Relaxed surfaces of NaB13C2 (Imma)

Miller indices refer to the conventional cell with roughly a = 5.7 Å, b = 10.9 Å, c = 8.1 Å. A slab's termination, or an adsorbate's site, needn't be the most stable one. Unless it was free, the lattice is the bulk crystal's, which may come from another functional.

A (010) slab (52 B, 8 C and 4 Na atoms), relaxed in r2SCAN with the first 22 atoms held:
64
Lattice="5.6602 0 0 0 8.0704 0 0 0 24.8206" pbc="T T F"
B 0.91 1.286 10.863
B 4.75 1.286 10.863
B 1.92 2.749 10.863
B 3.74 2.749 10.863
B 1.395 4.449 10.922
B 4.265 4.449 10.922
B 1.435 7.657 10.922
B 4.226 7.657 10.922
B 2.83 5.452 10.951
B 0 6.653 10.951
C 0 5.095 11.454
C 2.83 7.01 11.454
B 0 0.117 11.952
B 2.83 3.918 11.952
Na 2.83 1.285 12.868
Na 0 2.75 12.868
B 0 5.205 12.868
B 2.83 6.901 12.868
B 0 0.117 13.784
B 2.83 3.918 13.784
C 0 5.095 14.282
C 2.83 7.01 14.282
Na 5.653 4.894 7.424
Na 2.837 7.211 7.424
B 5.099 1.872 7.74
B 3.391 2.163 7.74
B 5.635 0.061 8.358
B 2.855 3.974 8.358
C 2.819 1.107 8.745
C 0.011 2.928 8.745
B 1.46 0.457 9.338
B 1.37 3.578 9.338
B 4.171 0.424 9.369
B 0.008 1.437 9.403
B 2.822 2.599 9.403
B 4.319 3.611 9.369
B 1.915 5.295 9.364
B 3.744 5.297 9.364
B 0.915 6.811 9.364
B 4.746 6.808 9.364
B 1.388 4.448 14.795
B 4.272 4.448 14.796
B 2.83 5.456 14.76
B 0 6.649 14.76
B 1.442 7.658 14.795
B 4.218 7.658 14.796
B 0.912 1.288 14.853
B 4.748 1.288 14.853
B 1.918 2.748 14.853
B 3.742 2.747 14.853
B 1.906 5.347 16.298
B 3.754 5.347 16.299
B 0.924 6.759 16.298
B 4.736 6.759 16.299
B 1.483 0.417 16.395
B 4.177 0.417 16.395
B 0 1.467 16.425
B 2.83 2.568 16.425
B 1.347 3.618 16.395
B 4.313 3.618 16.395
C 2.83 1.059 16.783
C 0 2.976 16.783
B 2.83 4.155 17.057
B 0 7.95 17.057

A (010) slab (52 B, 8 C and 4 Na atoms), relaxed in r2SCAN:
64
Lattice="5.6602 0 0 0 8.0704 0 0 0 25.7367" pbc="T T F"
Na 0 4.878 7.392
B 2.83 2.489 7.858
B 2.83 4.046 8.5
B 0 7.99 8.648
C 2.83 1.216 8.691
C 0 3.006 8.827
B 1.487 0.499 9.274
B 4.173 0.499 9.274
B 0 1.526 9.274
B 1.304 3.635 9.426
B 4.357 3.635 9.426
B 1.915 5.309 9.41
B 3.745 5.309 9.41
B 0.954 6.788 9.366
B 4.706 6.788 9.366
B 2.83 2.645 9.537
B 0.91 1.308 10.859
B 4.75 1.308 10.859
B 0 6.68 10.903
B 1.46 7.696 10.863
B 4.2 7.696 10.863
B 1.894 2.778 10.968
B 3.766 2.778 10.968
B 1.388 4.487 10.981
B 4.272 4.487 10.981
B 2.83 5.474 10.961
C 2.83 7.05 11.423
C 0 5.172 11.484
B 0 0.119 11.873
B 2.83 3.951 12.021
B 2.83 6.869 12.831
Na 2.83 1.258 12.867
Na 0 2.777 12.87
B 0 5.237 12.906
B 0 0.084 13.716
B 2.83 3.916 13.864
C 0 5.056 14.313
C 2.83 6.933 14.253
B 0.936 1.257 14.768
B 4.724 1.257 14.768
B 2.83 5.426 14.834
B 0 6.632 14.776
B 1.442 7.619 14.756
B 4.218 7.619 14.756
B 1.92 2.727 14.878
B 3.74 2.727 14.878
B 1.37 4.41 14.874
B 4.29 4.41 14.874
B 0 1.39 16.2
B 1.526 0.4 16.311
B 4.134 0.4 16.311
B 0.915 6.796 16.326
B 4.745 6.796 16.326
B 1.876 5.318 16.371
B 3.784 5.318 16.371
B 2.83 2.509 16.463
B 1.343 3.536 16.463
B 4.317 3.536 16.463
C 2.83 1.029 16.91
C 0 2.819 17.045
B 2.83 4.116 17.088
B 0 8.059 17.237
B 0 1.546 17.879
Na 2.83 7.227 18.345

A (110) slab (78 B, 12 C and 6 Na atoms), relaxed in r2SCAN with the first 39 atoms held:
96
Lattice="7.3543 0 0 -2.9261 6.7471 0 0 0 29.7937" pbc="T T F"
B 0.95 2.508 12.334
B -0.468 3.596 12.435
C 0.469 0.96 12.565
B 4.92 1.102 12.839
B 2.535 3.303 12.795
B 0.219 5.178 12.874
B 2.018 5.04 13.102
B 1.578 0.363 13.216
Na 4.66 5.058 13.216
B 5.694 2.627 13.331
B 6.536 1.032 13.559
B 3.895 2.41 13.638
B 0.927 3.724 13.594
C -0.358 6.33 13.867
B 2.432 6.519 13.998
B 3.796 0.64 14.099
B -0.798 2.219 14.846
B 4.994 3.087 14.947
C 0.43 3.276 15.078
B 6.458 0.449 15.307
B 3.816 1.827 15.386
B -0.855 5.883 15.351
B 4.658 0.232 15.614
B 1.42 2.496 15.729
Na 2.767 4.548 15.729
B -1.946 4.566 15.843
B 5.432 1.757 16.106
B -0.147 4.428 16.072
B -2.463 6.303 16.15
C 2.529 1.899 16.38
B 0.54 6.01 16.51
B 2.048 0.351 16.611
B -1.228 3.937 17.359
B 4.708 5.026 17.46
C 5.645 2.39 17.59
B 0.357 4.732 17.82
B 2.742 2.532 17.864
B -1.959 6.607 17.898
B -0.16 6.47 18.127
B 1.744 2.247 7.742
C 3.703 0.883 7.943
Na -0.449 3.69 7.856
B 2.425 3.72 7.945
B 4.795 1.893 7.966
B 4.328 6.446 8.094
B 4.12 3.55 8.174
B 0.431 6.166 8.249
B 0.666 1.129 8.314
B 6.198 1 8.619
B -1.357 6.185 8.62
C 1.663 5.093 8.734
B 3.186 2.135 8.759
B 4.632 5.02 8.956
B 2.997 5.949 9.026
B 1.451 0.719 9.882
B -0.116 1.648 9.928
C 2.595 1.822 10.226
B 1.288 4.495 10.258
B -1.641 5.701 10.343
B 6.034 0.383 10.352
B 3.898 5.513 10.569
Na 4.975 3.089 10.719
B 3.607 1.028 10.793
B 0.245 3.141 10.806
B 0.274 0.292 11.084
B 2.006 3.02 11.06
B -0.293 4.855 11.147
C 4.771 0.458 11.347
B 2.7 4.58 11.461
B 1.301 5.666 11.578
B -0.594 1.802 18.232
B 3.519 4.06 18.346
Na 2.426 6.501 18.274
B 4.355 2.448 18.562
B -1.246 5.152 18.636
B 1.702 3.837 18.67
C 0.421 1.035 18.856
B 3.18 1.183 19.016
B 1.635 2.07 19.116
B 4.402 3.63 19.845
B 2.801 4.484 19.973
C -1.734 4.663 20.123
B -0.078 0.528 20.323
B 4.28 1.836 20.282
B 1.661 3.212 20.446
B 2.51 1.63 20.632
B 3.161 6.094 20.833
B -0.731 3.908 20.851
B 5.615 0.949 21
B 3.306 3.156 21.137
B -2.319 5.854 21.132
B 1.332 0.565 21.3
B -0.325 1.864 21.359
C 0.362 3.199 21.364
B 3.77 4.672 21.527
Na 0.68 6.022 21.947

A (011) slab (52 B, 8 C and 4 Na atoms), relaxed in r2SCAN:
64
Lattice="5.6602 0 0 2.8301 6.788 0 0 0 26.6209" pbc="T T F"
Na 5.66 0.948 6.946
B 4.851 3.38 7.633
B 6.469 3.38 7.633
B 4.314 5.324 7.83
B 7.006 5.324 7.83
B 5.66 6.319 7.937
C 2.83 5.193 8.377
B 1.943 2.566 8.606
B 3.717 2.566 8.606
B 5.66 4.604 8.583
B 2.83 1.027 8.912
B 2.83 6.331 9.265
B 2.83 3.888 9.409
B 1.399 1.512 9.935
B 4.261 1.512 9.935
C 5.66 0.691 10.11
C 5.66 4.034 10.125
B 1.4 3.262 10.22
B 4.261 3.262 10.22
B 2.83 0.898 10.731
B 5.66 5.267 10.805
B 2.83 3.791 11.24
B 1.921 2.205 11.531
B 3.739 2.205 11.531
B 5.66 0.178 11.673
C 5.66 6.375 11.684
B 2.83 5.26 12.33
B 4.262 6.404 12.513
B 7.058 6.404 12.513
B 0.907 1.342 12.702
B 4.753 1.342 12.702
Na 5.66 3.812 12.745
Na 2.83 2.976 13.876
B 3.737 5.446 13.919
B 7.583 5.446 13.919
B 1.432 0.384 14.108
B 4.228 0.384 14.108
B 5.66 1.528 14.291
C 2.83 0.413 14.937
B 2.83 6.61 14.948
B 4.751 4.583 15.09
B 6.569 4.583 15.09
B 5.66 2.997 15.381
B 2.83 1.521 15.816
B 5.66 5.89 15.89
B 4.23 3.526 16.401
B 7.091 3.526 16.401
C 2.83 2.754 16.496
C 2.83 6.097 16.511
B 4.229 5.276 16.686
B 7.092 5.276 16.686
B 5.66 2.9 17.212
B 5.66 0.457 17.356
B 5.66 5.761 17.709
B 2.83 2.184 18.038
B 4.774 4.222 18.015
B 6.547 4.222 18.015
C 5.66 1.595 18.244
B 2.83 0.469 18.684
B 1.484 1.464 18.791
B 4.176 1.464 18.791
B 2.021 3.408 18.988
B 3.639 3.408 18.988
Na 2.83 5.84 19.675

A (101) slab (78 B, 12 C and 6 Na atoms), relaxed in r2SCAN:
96
Lattice="7.3543 0 0 -0.748 7.3162 0 0 0 27.5048" pbc="T T F"
B 3.707 0.033 7.04
Na 6.978 3.655 7.179
C 2.734 0.873 7.615
C 3.894 6.467 7.615
B 7.136 0.81 7.766
B 4.131 3.523 7.766
B 2.533 3.748 7.751
B -0.58 6.559 7.751
B 1.385 0.346 8.21
B 3.506 5.071 8.21
B 3.143 2.233 8.294
B 5.205 7.011 8.294
B 0.532 1.674 9.11
B 1.707 2.973 9.118
B 4.914 4.358 9.11
B 1.881 4.81 9.054
B 6.087 5.658 9.118
B 0.543 6.019 9.054
B 6.071 1.308 9.167
B 4.735 2.515 9.167
B 1.399 0.335 9.959
B 3.494 5.084 9.959
B 3.109 2.265 10.065
B 5.24 6.982 10.065
B 2.41 3.829 10.519
B -0.488 6.445 10.519
B 7.167 0.884 10.587
Na 6.855 3.52 10.637
B 4.201 3.561 10.587
C 2.619 0.935 10.847
C 3.967 6.358 10.847
B 2.858 7.237 10.769
C 1.822 3.977 12.036
C -0.28 5.875 12.036
B 0.828 4.989 12.097
Na 4.95 1.41 12.175
B 2.033 1.082 12.35
B 0.234 1.34 12.265
B 4.612 4.027 12.265
B 4.172 5.791 12.35
B 1.324 2.635 12.814
B 5.79 5.243 12.814
B 3.047 4.587 12.938
B 0.202 7.155 12.938
B 7.07 2.392 13.681
B 5.711 3.619 13.681
B 2.534 0.1 13.824
B 6.887 0.561 13.754
B 2.717 1.931 13.75
B 3.909 3.25 13.754
B 3.145 6.189 13.824
B 4.948 6.558 13.75
B 1.3 2.652 14.567
B 5.81 5.221 14.567
B 3.066 4.565 14.691
B 0.178 7.173 14.691
B 2.016 1.152 15.24
B 0.217 1.41 15.155
B 4.684 4.017 15.155
B 4.244 5.781 15.24
Na 4.654 1.082 15.33
B 0.674 4.818 15.408
C 1.782 3.933 15.469
C -0.32 5.831 15.469
C 6.986 1.557 16.657
B 5.999 2.571 16.736
C 4.89 3.45 16.657
B 2.438 1.608 16.918
B 4.655 6.247 16.918
Na 2.001 6.288 16.867
B 1.99 3.363 16.986
B 6.447 5.979 16.986
B 6.495 0.227 17.44
B 3.616 2.826 17.44
B 0.851 2.156 17.545
B 5.362 4.724 17.545
B 3.533 1.183 18.338
B 4.121 7.293 18.338
B 1.718 0.818 18.395
B 2.769 4.15 18.387
B 3.942 5.45 18.395
B -0.205 6.835 18.387
B 0.959 3.789 18.451
B -0.379 4.997 18.451
B 6.462 0.258 19.211
B 3.651 2.796 19.211
B 0.865 2.146 19.294
B 5.35 4.737 19.294
B 2.468 1.682 19.739
B 4.725 6.285 19.739
B 2.082 3.249 19.754
B 6.324 6.06 19.754
C 6.871 1.618 19.89
C 4.962 3.341 19.89
Na 1.879 6.153 20.326
B 5.897 2.459 20.465
